Relaxed crystal structures

AgCuInGaTe4 (I-4), relaxed in r2SCAN+rVV10:
{"group": "I-4", "cell": {"a": 6.219, "c": 12.413}, "sites": [["Ag", "2a", 0, 0, 0], ["Cu", "2b", 0, 0, 0.5], ["In", "2c", 0, 0.5, 0.25], ["Ga", "2d", 0, 0.5, 0.75], ["Te", "8g", 0.224, 0.2494, 0.619]]}
